Relaxed point defects in MgCdZn2Te4 (I-4)

Each is one defect in a periodic cell, named by the atoms that it adds and removes. Nearby atoms may have rearranged, and its site needn't be the most stable one. Unless it was free, the lattice is the bulk crystal's, which may come from another functional.

One Te vacancy (Cd6Mg6Te23Zn12, charge +2), relaxed in r2SCAN:
47
Lattice="3.1694 -9.5081 -6.2555 3.1694 9.5081 -6.2555 9.5081 -3.1694 6.2555" pbc="T T T"
Cd 6.331 -3.213 -9.43
Te 4.749 -4.883 -7.8
Te 7.984 -1.498 -7.846
Te 4.696 1.472 -7.847
Zn 5.969 -0.431 -6.682
Zn 6.297 -6.351 -6.241
Mg 9.481 -3.194 -6.206
Mg 3.175 3.153 -6.208
Te 11.252 -1.625 -4.761
Te 4.945 4.729 -4.763
Te 4.864 -7.963 -4.73
Te 7.785 -4.782 -4.707
Te 14.139 -4.751 -4.716
Te 4.864 -1.607 -4.689
Zn 6.316 -9.485 -3.176
Cd 3.182 -6.36 -3.173
Zn 6.346 -3.208 -3.185
Zn 12.662 -3.215 -3.168
Cd 3.113 0.031 -3.155
Cd 9.531 -6.365 -3.124
Cd 9.907 -0.368 -2.725
Zn 5.999 3.569 -2.742
Te 7.908 -8.11 -1.552
Te 4.73 -4.595 -1.58
Te 1.579 -1.716 -1.554
Te 11.122 -10.949 -1.539
Te 11.099 -4.617 -1.545
Te 7.855 -1.756 -1.533
Te 4.743 1.695 -1.528
Te 11.157 1.758 -1.509
Te 7.96 4.656 -1.505
Mg 6.74 -5.97 -0.38
Zn 9.559 -9.497 0.004
Mg 12.662 -6.352 -0.014
Zn 9.516 -3.18 0.024
Zn 3.207 -3.096 -0.007
Mg 6.363 0.029 0.016
Mg 12.665 6.32 -0.023
Zn 9.501 3.139 0.058
Te 10.966 -7.907 1.543
Te 4.627 -1.528 1.536
Te 10.933 -1.541 1.538
Te 8.085 -4.742 1.624
Te 8.069 1.553 1.565
Zn 9.565 -6.357 3.121
Cd 6.326 -3.093 3.125
Zn 9.515 0.006 3.154

One Te vacancy (Cd6Mg6Te23Zn12, charge -3, atomic moments summing to 0.4 μB), loosely relaxed in r2SCAN:
47
Lattice="3.1694 -9.5081 -6.2555 3.1694 9.5081 -6.2555 9.5081 -3.1694 6.2555" pbc="T T T"
Cd 6.501 -3.293 -9.409
Zn 9.544 -0.119 -9.387
Cd 6.246 3.175 -9.322
Te 4.732 -4.875 -7.778
Te 7.955 -1.492 -7.812
Te 4.713 1.404 -7.789
Zn 7.149 0.862 -6.32
Zn 6.344 6.175 -6.252
Zn 6.275 -6.356 -6.164
Mg 3.246 -3.059 -6.195
Mg 9.556 -3.081 -6.185
Zn 12.644 -0.108 -6.231
Mg 3.197 9.434 -6.24
Mg 9.258 2.642 -6.113
Te 7.779 -4.72 -4.685
Te 5.042 -1.507 -4.736
Te 5.033 4.487 -4.657
Te 4.84 -7.985 -4.636
Te 14.181 -4.773 -4.639
Te 11.102 -1.438 -4.593
Cd 8.595 1.202 -3.634
Zn 12.617 -3.062 -3.196
Zn 12.586 3.108 -3.151
Cd 9.525 -6.348 -3.139
Zn 6.303 -3.122 -3.053
Cd 3.223 -0.095 -3.135
Cd 9.51 6.227 -3.14
Zn 6.617 2.786 -2.998
Te 7.992 -1.579 -1.708
Te 11.133 -11.033 -1.552
Te 7.956 -8.127 -1.602
Te 11.032 1.637 -1.61
Te 4.843 -4.757 -1.491
Te 11.107 -4.604 -1.547
Te 1.566 -1.82 -1.549
Te 4.671 1.692 -1.439
Te 7.916 4.655 -1.419
Zn 9.379 -3.153 -0.065
Mg 6.374 -0.05 -0.065
Mg 12.663 -0.014 -0.053
Zn 9.629 3.172 -0.013
Te 7.944 -4.904 1.431
Te 10.975 -7.89 1.489
Te 4.651 -1.642 1.493
Te 10.95 -1.63 1.546
Te 8.09 1.541 1.53
Zn 9.53 -0.032 3.133

One Mg vacancy (Cd6Mg5Te24Zn12, charge -2), relaxed in r2SCAN:
47
Lattice="3.1694 -9.5081 -6.2555 3.1694 9.5081 -6.2555 9.5081 -3.1694 6.2555" pbc="T T T"
Cd 6.239 -3.115 -9.452
Te 4.741 -4.892 -7.811
Te 7.941 -1.453 -7.835
Te 4.729 1.449 -7.825
Mg 3.173 -3.199 -6.254
Mg 9.515 -3.158 -6.28
Zn 6.336 -0.009 -6.286
Zn 6.277 -6.402 -6.19
Te 4.791 -8.071 -4.858
Te 14.224 -4.626 -4.832
Te 7.792 -4.735 -4.725
Te 4.873 -1.593 -4.704
Te 11.238 -1.61 -4.716
Te 7.788 1.599 -4.711
Te 4.881 4.741 -4.713
Zn 6.287 -9.428 -3.219
Cd 3.26 -6.425 -3.224
Zn 12.734 -3.267 -3.196
Cd 9.503 -6.346 -3.118
Zn 6.338 -3.172 -3.137
Cd 9.54 0 -3.123
Zn 6.328 3.181 -3.121
Cd 3.084 -0.083 -3.038
Te 7.891 -8.066 -1.552
Te 4.769 -4.637 -1.566
Te 4.76 1.714 -1.551
Te 11.118 -4.623 -1.54
Te 7.907 -1.717 -1.54
Te 11.113 1.73 -1.533
Te 7.922 4.619 -1.546
Te 11.223 -11.047 -1.422
Te 1.451 -1.637 -1.418
Zn 9.572 -9.552 -0.081
Zn 3.115 -3.128 -0.086
Mg 6.354 -6.326 0.007
Zn 9.51 -3.182 0.032
Mg 6.312 0 0.01
Mg 12.674 -0.012 0.001
Zn 9.557 3.225 0.09
Te 4.617 -1.587 1.547
Te 8.05 1.559 1.548
Te 10.963 -7.922 1.552
Te 8.061 -4.78 1.582
Te 10.954 -1.564 1.569
Zn 9.616 -6.307 3.188
Cd 6.403 -3.07 3.203
Zn 9.412 -0.047 3.197

One Zn vacancy (Cd6Mg6Te24Zn11, charge -1, atomic moments summing to 0.6 μB), relaxed in r2SCAN:
47
Lattice="3.1694 -9.5081 -6.2555 3.1694 9.5081 -6.2555 9.5081 -3.1694 6.2555" pbc="T T T"
Mg 6.337 -0.001 -12.497
Cd 6.4 -3.244 -9.401
Zn 9.512 -0.04 -9.383
Cd 6.331 3.174 -9.351
Te 4.743 -4.904 -7.789
Te 7.969 -1.496 -7.791
Te 4.743 1.435 -7.784
Zn 6.384 -6.449 -6.28
Mg 9.6 -3.257 -6.301
Mg 3.184 -3.162 -6.255
Zn 12.685 -0.007 -6.254
Zn 6.411 0.001 -6.228
Mg 9.466 3.133 -6.234
Mg 3.185 3.192 -6.239
Zn 6.301 6.326 -6.237
Te 4.875 -7.951 -4.678
Te 14.144 -4.751 -4.685
Te 7.787 -4.741 -4.732
Te 4.883 -1.592 -4.705
Te 11.224 -1.605 -4.704
Te 7.706 1.667 -4.697
Te 4.958 4.676 -4.717
Cd 9.503 -6.346 -3.154
Cd 9.455 0.056 -3.17
Zn 6.349 -3.167 -3.143
Zn 12.687 -3.168 -3.109
Zn 12.647 3.178 -3.134
Cd 3.231 0.06 -3.029
Cd 9.444 6.291 -3.038
Te 11.116 -10.96 -1.553
Te 1.553 -1.713 -1.557
Te 7.892 -1.69 -1.551
Te 4.836 1.831 -1.637
Te 7.844 4.517 -1.641
Te 7.904 -8.065 -1.548
Te 4.78 -4.604 -1.548
Te 11.097 -4.621 -1.545
Te 11.094 1.732 -1.54
Mg 6.253 0.07 -0.058
Zn 9.49 -3.148 0.004
Zn 9.457 3.261 -0.034
Te 10.959 -7.898 1.548
Te 8.032 -4.758 1.537
Te 4.636 -1.571 1.534
Te 8.055 1.564 1.518
Te 10.965 -1.574 1.551
Zn 9.511 0.01 3.115

One interstitial Te atom (Cd6Mg6Te25Zn12, charge -2), loosely relaxed in r2SCAN:
49
Lattice="3.1694 -9.5081 -6.2555 3.1694 9.5081 -6.2555 9.5081 -3.1694 6.2555" pbc="T T T"
Cd 6.258 -3.258 -9.268
Zn 9.494 0.123 -9.239
Cd 6.206 3.404 -9.199
Te 4.613 -5.009 -7.865
Te 7.896 -1.437 -7.757
Te 4.687 1.498 -7.744
Zn 6.121 6.219 -6.359
Mg 3.214 -3.19 -6.328
Mg 9.528 -3.117 -6.257
Mg 9.518 3.076 -6.332
Zn 6.28 -6.244 -6.223
Zn 6.291 -0.006 -6.231
Te 7.837 -4.69 -4.707
Te 14.366 -4.654 -4.666
Te 4.852 -1.611 -4.699
Te 11.279 -1.612 -4.711
Te 7.774 1.608 -4.728
Te 4.777 4.682 -4.712
Te 4.937 -7.536 -4.339
Cd 9.604 -6.409 -3.226
Zn 12.759 -3.185 -3.153
Cd 9.519 -0.003 -3.162
Zn 6.312 3.187 -3.17
Zn 6.357 -3.15 -3.14
Cd 3.098 -0.032 -3.083
Cd 10.038 6.111 -2.736
Te 1.419 -1.905 -1.811
Te 7.872 4.739 -1.656
Te 11.143 -4.613 -1.59
Te 7.901 -1.671 -1.584
Te 4.728 1.796 -1.581
Te 11.092 1.771 -1.627
Te 8.071 -8.115 -1.469
Te 4.829 -4.543 -1.441
Te 11.649 -11.319 -0.961
Zn 9.749 -9.745 -0.053
Zn 9.656 3.494 -0.097
Zn 9.511 -3.164 -0.05
Mg 12.534 0.008 0.001
Mg 6.346 0.135 -0.019
Mg 0.817 -0.226 0.445
Te 3.503 -1.044 0.979
Te 8.302 1.886 1.333
Te 10.986 -7.93 1.438
Te 8.039 -4.845 1.399
Te 10.896 -1.598 1.549
Te 6.62 -0.961 2.378
Zn 9.427 -6.45 2.865
Zn 9.054 -0.344 3.044

One interstitial Te atom (Cd6Mg6Te25Zn12, charge -1, atomic moments summing to 0.6 μB), loosely relaxed in r2SCAN:
49
Lattice="3.1694 -9.5081 -6.2555 3.1694 9.5081 -6.2555 9.5081 -3.1694 6.2555" pbc="T T T"
Cd 6.291 -3.21 -9.299
Zn 9.422 0.158 -9.261
Cd 6.214 3.351 -9.225
Te 4.648 -4.964 -7.886
Te 7.919 -1.432 -7.761
Te 4.703 1.481 -7.74
Zn 6.185 6.203 -6.354
Zn 6.308 -6.217 -6.264
Mg 3.221 -3.187 -6.32
Mg 9.546 -3.117 -6.255
Mg 9.519 3.096 -6.292
Zn 6.315 -0.003 -6.222
Te 7.831 -4.681 -4.714
Te 14.336 -4.627 -4.696
Te 4.858 -1.6 -4.702
Te 11.278 -1.601 -4.704
Te 7.786 1.607 -4.713
Te 4.817 4.706 -4.701
Te 4.9 -7.575 -4.456
Cd 9.542 -6.362 -3.169
Zn 6.33 3.187 -3.163
Zn 12.748 -3.169 -3.141
Zn 6.347 -3.146 -3.144
Cd 3.13 0.009 -3.103
Cd 9.523 -0.002 -3.148
Cd 9.993 5.992 -2.742
Te 1.48 -1.863 -1.762
Te 11.15 -4.614 -1.585
Te 7.918 -1.696 -1.581
Te 11.118 1.741 -1.589
Te 4.753 1.801 -1.58
Te 7.897 4.639 -1.553
Te 8.014 -8.096 -1.484
Te 4.836 -4.577 -1.475
Te 11.539 -11.202 -1.112
Mg 6.402 0.12 -0.056
Zn 9.672 -9.663 -0.029
Zn 9.525 -3.174 -0.047
Mg 12.584 -0.003 0.027
Zn 9.683 3.369 -0.021
Mg 0.68 -0.161 0.323
Te 3.649 -1.056 0.983
Te 8.088 -4.865 1.425
Te 8.232 1.806 1.432
Te 10.994 -7.917 1.464
Te 10.883 -1.585 1.551
Te 6.398 -1.096 2.357
Zn 9.456 -6.452 2.943
Zn 9.093 -0.229 3.004

Te in place of one Mg atom (Cd6Mg5Te25Zn12, charge +2), loosely relaxed in r2SCAN:
48
Lattice="3.1694 -9.5081 -6.2555 3.1694 9.5081 -6.2555 9.5081 -3.1694 6.2555" pbc="T T T"
Cd 6.433 -3.23 -9.325
Zn 9.554 -0.084 -9.317
Cd 6.251 3.216 -9.311
Te 4.722 -4.875 -7.801
Te 7.933 -1.449 -7.777
Te 4.736 1.431 -7.788
Zn 6.401 -6.277 -6.344
Mg 9.495 3.159 -6.251
Mg 9.485 -3.192 -6.247
Zn 6.338 0.003 -6.23
Zn 12.592 0.053 -6.184
Zn 6.42 6.262 -6.164
Te 7.767 -4.747 -4.691
Te 4.893 -1.614 -4.713
Te 11.204 -1.614 -4.715
Te 7.791 1.597 -4.713
Te 4.891 4.703 -4.715
Te 4.985 -7.844 -4.616
Te 14.015 -4.866 -4.603
Cd 3.238 0.064 -3.186
Zn 12.593 3.122 -3.187
Cd 9.455 6.265 -3.176
Cd 9.511 -6.319 -3.124
Zn 6.337 -3.157 -3.129
Zn 12.617 -3.097 -3.079
Cd 9.481 -0.012 -3.131
Zn 6.352 3.146 -3.145
Te 10.98 -10.809 -1.665
Te 7.901 -8.043 -1.562
Te 4.78 -4.622 -1.558
Te 1.704 -1.854 -1.642
Te 7.899 -1.726 -1.551
Te 11.115 1.693 -1.559
Te 7.877 4.615 -1.55
Te 11.107 -4.615 -1.548
Te 4.796 1.718 -1.541
Zn 9.458 3.105 -0.105
Mg 12.675 -6.31 -0.006
Zn 9.497 -3.162 -0.025
Mg 6.37 0.002 -0.011
Mg 12.673 -0.015 -0.005
Te 12.67 6.322 -0.018
Te 10.96 -7.892 1.53
Te 8.059 -4.766 1.524
Te 10.955 -1.583 1.533
Te 4.633 -1.549 1.541
Te 8.062 1.585 1.553
Zn 9.592 0.05 3.053

Te in place of one Mg atom (Cd6Mg5Te25Zn12, charge +1, atomic moments summing to 0.6 μB), loosely relaxed in r2SCAN:
48
Lattice="3.1694 -9.5081 -6.2555 3.1694 9.5081 -6.2555 9.5081 -3.1694 6.2555" pbc="T T T"
Cd 6.454 -3.223 -9.302
Te 4.746 -4.878 -7.784
Te 7.965 -1.419 -7.789
Te 4.757 1.467 -7.782
Zn 6.362 -6.331 -6.258
Mg 9.506 -3.165 -6.255
Mg 3.179 -3.144 -6.26
Zn 6.353 0.008 -6.241
Zn 12.575 0.106 -6.194
Mg 9.516 3.183 -6.228
Zn 6.446 6.241 -6.182
Te 4.917 -7.914 -4.713
Te 7.793 -4.724 -4.711
Te 4.914 -1.606 -4.715
Te 11.216 -1.591 -4.707
Te 7.802 1.607 -4.703
Te 4.901 4.705 -4.709
Te 13.962 -4.91 -4.524
Cd 3.256 0.066 -3.166
Zn 12.686 3.125 -3.154
Cd 9.477 6.332 -3.157
Zn 6.334 -9.499 -3.14
Cd 3.175 -6.347 -3.134
Cd 9.509 -6.306 -3.125
Zn 6.361 -3.164 -3.127
Zn 12.627 -3.066 -3.054
Cd 9.5 0.006 -3.109
Zn 6.364 3.161 -3.127
Te 10.933 -10.723 -1.667
Te 1.798 -1.898 -1.662
Te 7.875 -8.008 -1.569
Te 4.81 -4.644 -1.566
Te 11.106 -4.601 -1.531
Te 7.915 -1.725 -1.537
Te 4.804 1.739 -1.53
Te 11.123 1.725 -1.539
Te 7.907 4.633 -1.545
Te 12.316 6.001 -0.329
Zn 9.496 -3.169 0.019
Mg 6.335 -0.025 -0.012
Mg 12.671 -0.006 0.003
Zn 9.438 3.102 -0.046
Te 10.98 -7.904 1.53
Te 4.609 -1.557 1.542
Te 8.022 1.553 1.548
Te 8.076 -4.769 1.581
Te 10.961 -1.571 1.557
Zn 9.577 0.066 3.08

Mg in place of one Te atom (Cd6Mg7Te23Zn12, charge +2), loosely relaxed in r2SCAN:
48
Lattice="3.1694 -9.5081 -6.2555 3.1694 9.5081 -6.2555 9.5081 -3.1694 6.2555" pbc="T T T"
Cd 6.366 -3.168 -9.505
Te 8.044 -1.511 -7.898
Te 4.774 1.497 -7.858
Te 4.803 -4.851 -7.843
Zn 6.102 -0.37 -6.702
Zn 6.281 -6.248 -6.19
Mg 9.575 -3.111 -6.18
Mg 9.59 3.099 -6.182
Te 4.932 -7.959 -4.75
Te 4.936 4.696 -4.818
Te 7.845 -4.742 -4.716
Te 14.131 -4.692 -4.734
Te 4.951 -1.607 -4.672
Te 11.215 -1.477 -4.672
Cd 9.416 0.541 -3.636
Mg 6.674 0.435 -3.525
Zn 6.412 -9.461 -3.17
Cd 3.253 -6.305 -3.194
Zn 12.664 -3.109 -3.174
Cd 3.06 0.032 -3.176
Cd 9.538 -6.349 -3.099
Zn 6.462 -3.268 -3.022
Zn 6.148 3.589 -2.849
Te 7.998 -1.598 -1.673
Te 11.133 -4.571 -1.572
Te 1.639 -1.734 -1.552
Te 4.853 1.676 -1.596
Te 11.12 1.74 -1.63
Te 11.175 -10.939 -1.547
Te 7.935 -8.078 -1.518
Te 4.845 -4.704 -1.484
Te 7.995 4.7 -1.491
Mg 12.651 -6.351 -0.084
Mg 12.63 -0.011 -0.079
Zn 9.574 -9.531 0.005
Zn 3.271 -3.155 -0.026
Zn 9.516 -3.161 -0.029
Mg 0.037 -0.016 -0.04
Zn 9.581 3.135 -0.002
Mg 6.447 -0.051 0.063
Te 11.009 -7.879 1.533
Te 8.079 -4.758 1.545
Te 4.663 -1.558 1.536
Te 10.937 -1.528 1.504
Te 8.098 1.593 1.555
Zn 9.563 -6.313 3.12
Cd 6.403 -3.11 3.118
Zn 9.529 0.028 3.133

Mg in place of one Te atom (Cd6Mg7Te23Zn12, charge +4), loosely relaxed in r2SCAN:
48
Lattice="3.1694 -9.5081 -6.2555 3.1694 9.5081 -6.2555 9.5081 -3.1694 6.2555" pbc="T T T"
Cd 6.42 -3.155 -9.508
Te 4.818 -4.831 -7.888
Te 8.044 -1.476 -7.888
Te 4.72 1.525 -7.92
Zn 6.002 -0.392 -6.864
Mg 9.539 -3.171 -6.271
Mg 3.246 3.214 -6.274
Zn 6.142 -6.167 -6.117
Te 4.899 -7.966 -4.766
Te 7.846 -4.753 -4.754
Te 4.844 -1.58 -4.815
Te 11.287 -1.6 -4.824
Te 5.005 4.762 -4.818
Te 14.19 -4.72 -4.749
Zn 12.721 -3.158 -3.254
Zn 6.369 -9.443 -3.19
Cd 3.227 -6.328 -3.233
Zn 6.345 -3.279 -3.241
Cd 2.951 0.083 -3.173
Cd 9.523 -6.358 -3.116
Mg 6.23 -0.087 -3.052
Cd 10.054 -0.32 -2.764
Zn 6.077 3.682 -2.794
Te 11.157 -10.904 -1.554
Te 7.926 -8.082 -1.558
Te 4.756 -4.57 -1.617
Te 11.123 -4.543 -1.635
Te 1.596 -1.711 -1.576
Te 7.872 -1.664 -1.593
Te 4.83 1.712 -1.596
Te 11.207 1.812 -1.535
Te 8.029 4.683 -1.534
Mg 6.76 -5.946 -0.399
Mg 12.566 -6.414 -0.204
Zn 9.591 -9.454 -0.024
Zn 3.259 -3.059 -0.048
Zn 9.566 3.181 0.028
Zn 9.733 -3.294 0.164
Mg 6.41 0.078 0.201
Te 10.999 -7.873 1.514
Te 4.64 -1.517 1.533
Te 10.953 -1.423 1.479
Te 8.093 -4.695 1.602
Te 8.136 1.646 1.579
Zn 9.59 -6.321 3.067
Cd 6.364 -3.034 3.125
Zn 9.508 0.049 3.152
Mg 9.515 -3.161 6.185

Mg in place of one Te atom (Cd6Mg7Te23Zn12, charge -2), relaxed in r2SCAN:
48
Lattice="3.1694 -9.5081 -6.2555 3.1694 9.5081 -6.2555 9.5081 -3.1694 6.2555" pbc="T T T"
Cd 6.39 -3.33 -9.431
Zn 9.53 -0.116 -9.403
Cd 6.203 3.239 -9.341
Te 7.93 -1.561 -7.884
Te 4.625 1.429 -7.853
Te 4.661 -4.846 -7.736
Zn 6.954 0.73 -6.71
Zn 12.637 -0.078 -6.289
Mg 9.48 -3.179 -6.236
Mg 3.19 -3.029 -6.183
Mg 3.216 3.133 -6.191
Zn 6.309 6.225 -6.234
Mg 3.161 9.469 -6.234
Zn 6.176 -6.333 -6.095
Mg 9.015 2.469 -6
Te 14.153 -4.78 -4.654
Te 11.199 -1.632 -4.697
Te 4.769 -7.977 -4.589
Te 7.71 -4.704 -4.636
Te 5.013 -1.494 -4.628
Te 5.006 4.566 -4.63
Mg 7.256 0.569 -4.058
Cd 10.058 1.018 -3.854
Zn 12.624 -3.204 -3.173
Cd 9.495 6.25 -3.15
Cd 9.438 -6.352 -3.093
Cd 3.214 0.045 -3.051
Zn 6.555 2.813 -3.075
Zn 6.269 -3.177 -2.945
Te 7.937 -1.518 -1.714
Te 11.112 -11.016 -1.563
Te 7.85 -8.115 -1.555
Te 11.047 -4.595 -1.521
Te 1.597 -1.723 -1.532
Te 7.884 4.602 -1.495
Te 4.781 -4.799 -1.409
Te 4.621 1.816 -1.362
Te 11.239 1.796 -1.38
Mg 6.308 0.022 -0.054
Zn 9.364 -3.104 -0.029
Zn 9.505 3.203 0.033
Te 7.913 -4.864 1.408
Te 10.905 -7.845 1.507
Te 4.642 -1.614 1.489
Te 10.92 -1.584 1.567
Te 8.028 1.571 1.565
Zn 9.448 -6.233 3.116
Zn 9.488 0.008 3.148

Mg in place of one Te atom (Cd6Mg7Te23Zn12, charge -4), loosely relaxed in r2SCAN:
48
Lattice="3.1694 -9.5081 -6.2555 3.1694 9.5081 -6.2555 9.5081 -3.1694 6.2555" pbc="T T T"
Cd 6.522 -3.162 -9.397
Zn 9.481 -0.088 -9.294
Cd 6.237 3.14 -9.287
Te 4.74 -4.864 -7.794
Te 7.877 -1.391 -7.702
Te 4.774 1.368 -7.721
Mg 9.554 -3.147 -6.349
Zn 12.6 -0.059 -6.267
Mg 3.247 3.224 -6.338
Zn 6.294 -6.388 -6.208
Mg 15.809 -3.186 -6.214
Zn 6.271 6.24 -6.225
Mg 9.341 3.019 -6.108
Zn 7.374 1.154 -6.007
Te 14.145 -4.768 -4.661
Te 7.767 -4.699 -4.74
Te 4.831 -1.581 -4.71
Te 11.191 -1.624 -4.706
Te 4.934 4.635 -4.668
Te 4.838 -7.969 -4.648
Zn 7.441 2.957 -4.173
Cd 9.447 0.897 -4.142
Mg 6.686 0.437 -3.505
Cd 9.519 -6.326 -3.194
Zn 6.24 -3.149 -3.105
Zn 12.723 -3.057 -3.149
Cd 3.112 -0.05 -3.054
Zn 12.57 3.139 -3.11
Cd 9.48 6.209 -3.075
Te 11.121 -10.98 -1.57
Te 7.94 -8.02 -1.606
Te 4.766 -4.634 -1.553
Te 11.107 -4.592 -1.573
Te 7.878 -1.652 -1.603
Te 11.057 1.649 -1.574
Te 1.495 -1.755 -1.511
Te 4.749 1.669 -1.504
Te 7.865 4.527 -1.546
Zn 9.579 3.217 -0.058
Mg 12.632 -6.33 0.021
Zn 9.498 -3.117 -0.01
Mg 6.28 -0.071 0.054
Te 10.91 -7.92 1.538
Te 8.077 -4.751 1.484
Te 11.007 -1.533 1.528
Te 8.085 1.55 1.505
Te 4.588 -1.638 1.594
Zn 9.531 0.005 3.117

Mg in place of one Te atom (Cd6Mg7Te23Zn12, charge +3, atomic moments summing to 0.3 μB), relaxed in r2SCAN:
48
Lattice="3.1694 -9.5081 -6.2555 3.1694 9.5081 -6.2555 9.5081 -3.1694 6.2555" pbc="T T T"
Cd 6.374 -3.164 -9.51
Te 4.812 -4.845 -7.852
Te 8.022 -1.483 -7.894
Te 4.733 1.512 -7.895
Zn 6.042 -0.364 -6.764
Zn 6.254 -6.232 -6.181
Mg 9.538 -3.141 -6.244
Te 4.92 -7.963 -4.777
Te 11.241 -1.552 -4.754
Te 4.947 4.716 -4.822
Te 7.85 -4.748 -4.731
Te 14.144 -4.704 -4.742
Te 4.922 -1.559 -4.713
Mg 6.661 0.252 -3.319
Zn 6.367 -9.454 -3.184
Cd 3.227 -6.344 -3.237
Zn 6.386 -3.257 -3.159
Zn 12.675 -3.144 -3.204
Cd 3.039 0.045 -3.154
Cd 9.558 -6.355 -3.121
Cd 9.651 -0.001 -3.093
Zn 6.097 3.613 -2.831
Te 7.942 -8.091 -1.564
Te 4.757 -4.608 -1.597
Te 11.138 -4.57 -1.585
Te 1.601 -1.723 -1.559
Te 4.852 1.674 -1.587
Te 11.145 1.786 -1.58
Te 11.157 -10.916 -1.55
Te 7.89 -1.714 -1.544
Te 7.993 4.687 -1.521
Mg 6.717 -6.015 -0.335
Mg 12.647 -6.367 -0.108
Mg 12.67 0.011 -0.056
Zn 9.579 -9.486 -0.006
Zn 3.237 -3.109 -0.026
Zn 9.551 3.172 0.014
Zn 9.641 -3.204 0.074
Mg 6.397 0.003 0.147
Te 11.001 -7.876 1.516
Te 4.628 -1.552 1.547
Te 10.965 -1.48 1.519
Te 8.111 -4.707 1.593
Te 8.12 1.604 1.556
Zn 9.582 -6.333 3.094
Cd 6.372 -3.073 3.13
Zn 9.524 0.04 3.148
Mg 9.515 -3.173 6.201

Mg in place of one Te atom (Cd6Mg7Te23Zn12, charge +1, atomic moments summing to 0.4 μB), relaxed in r2SCAN:
48
Lattice="3.1694 -9.5081 -6.2555 3.1694 9.5081 -6.2555 9.5081 -3.1694 6.2555" pbc="T T T"
Cd 6.345 -3.115 -9.422
Te 4.788 -4.889 -7.848
Te 7.978 -1.44 -7.816
Te 4.778 1.442 -7.819
Zn 6.314 -0.065 -6.305
Zn 6.305 -6.283 -6.207
Mg 9.55 -3.099 -6.21
Mg 9.536 2.976 -6.036
Te 4.896 4.748 -4.786
Te 4.927 -7.952 -4.729
Te 7.829 -4.745 -4.725
Te 14.126 -4.694 -4.729
Te 4.857 -1.757 -4.682
Te 11.205 -1.506 -4.674
Cd 9.612 0.856 -3.955
Mg 6.782 0.402 -3.632
Zn 12.67 -3.115 -3.157
Cd 3.096 -0.043 -3.232
Zn 6.385 -9.481 -3.126
Cd 9.522 -6.357 -3.128
Cd 3.209 -6.319 -3.142
Zn 6.38 -3.29 -3.015
Zn 6.106 3.613 -2.844
Te 7.974 -1.568 -1.773
Te 11.176 -10.957 -1.559
Te 11.123 -4.593 -1.59
Te 4.867 1.646 -1.643
Te 11.133 1.741 -1.607
Te 7.935 -8.065 -1.528
Te 1.637 -1.731 -1.54
Te 7.989 4.693 -1.504
Te 4.85 -4.771 -1.418
Mg 12.615 -6.4 -0.079
Zn 9.523 -3.119 -0.091
Mg 12.67 -0.008 -0.096
Zn 9.544 -9.559 -0.014
Zn 3.278 -3.168 -0.022
Mg 6.448 -0.077 0.02
Mg 0.042 -0.013 -0.022
Zn 9.586 3.129 -0.001
Te 10.964 -7.913 1.547
Te 8.102 -4.729 1.49
Te 4.656 -1.547 1.542
Te 10.963 -1.539 1.479
Te 8.093 1.572 1.538
Zn 9.544 -6.291 3.123
Cd 6.414 -3.13 3.086
Zn 9.534 -0.002 3.107

Mg in place of one Te atom (Cd6Mg7Te23Zn12, charge -1, atomic moments summing to 0.5 μB), relaxed in r2SCAN:
48
Lattice="3.1694 -9.5081 -6.2555 3.1694 9.5081 -6.2555 9.5081 -3.1694 6.2555" pbc="T T T"
Mg 6.343 -0.034 -12.468
Cd 6.326 -3.249 -9.436
Zn 9.58 -0.105 -9.403
Te 7.937 -1.53 -7.9
Te 4.635 1.461 -7.891
Te 4.727 -4.869 -7.735
Zn 7.161 0.94 -7.066
Zn 12.706 -0.04 -6.262
Zn 6.346 6.244 -6.261
Mg 9.472 -3.135 -6.225
Mg 3.276 -3.018 -6.194
Zn 6.278 -6.315 -6.113
Mg 9.113 2.549 -5.986
Te 14.098 -4.752 -4.687
Te 11.176 -1.549 -4.704
Te 4.913 4.631 -4.692
Te 4.845 -7.97 -4.618
Te 7.765 -4.698 -4.623
Te 5.069 -1.446 -4.605
Mg 6.89 0.85 -4.452
Cd 9.437 0.477 -3.414
Zn 12.588 -3.155 -3.178
Cd 9.472 -6.349 -3.054
Cd 3.107 -6.241 -3.101
Zn 12.637 3.175 -3.131
Cd 9.517 6.245 -3.141
Cd 3.18 -0.022 -3.027
Zn 6.382 3.069 -3.034
Zn 6.329 -3.141 -2.949
Te 8.018 -1.628 -1.574
Te 11.121 -11.022 -1.545
Te 7.884 -8.118 -1.511
Te 11.097 -4.608 -1.504
Te 1.558 -1.764 -1.508
Te 11.145 1.716 -1.481
Te 7.877 4.611 -1.486
Te 4.833 -4.745 -1.427
Te 4.709 1.735 -1.391
Zn 9.387 -3.23 0.036
Mg 12.65 -0.066 0.024
Mg 6.385 -0.03 0.007
Zn 9.506 3.15 0.019
Te 10.986 -7.827 1.496
Te 7.887 -4.978 1.477
Te 4.661 -1.63 1.503
Te 10.923 -1.641 1.6
Te 8.052 1.56 1.606
Zn 9.517 -0.015 3.174
